Relaxed crystal structures

ScSI (Pmmn), relaxed in PBE:
{"group": "Pmmn", "origin": 2, "cell": {"a": 3.924, "b": 5.099, "c": 10.066}, "sites": [["Sc", "2b", 0.25, 0.75, 0.1006], ["S", "2a", 0.25, 0.25, 0.0665], ["I", "2a", 0.25, 0.25, 0.6874]]}

Sm2SnS5 (Pbam), relaxed in PBE:
{"group": "Pbam", "cell": {"a": 11.485, "b": 7.846, "c": 3.883}, "sites": [["Sm", "4h", 0.3272, 0.0329, 0.5], ["Sn", "2a", 0, 0, 0], ["S", "2c", 0, 0.5, 0], ["S", "4h", 0.0938, 0.1707, 0.5], ["S", "4g", 0.305, 0.3266, 0]]}

SmTeI (Pmmn), relaxed in PBE:
{"group": "Pmmn", "origin": 2, "cell": {"a": 4.453, "b": 6.23, "c": 9.94}, "sites": [["Sm", "2b", 0.25, 0.75, 0.1232], ["Te", "2a", 0.25, 0.25, 0.1005], ["I", "2a", 0.25, 0.25, 0.6581]]}

TlSmS2 (R-3m), relaxed in PBE:
{"group": "R-3m", "cell": {"a": 4.128, "c": 22.546}, "sites": [["Tl", "3a", 0, 0, 0], ["Sm", "3b", 0, 0, 0.5], ["S", "6c", 0, 0, 0.2339]]}
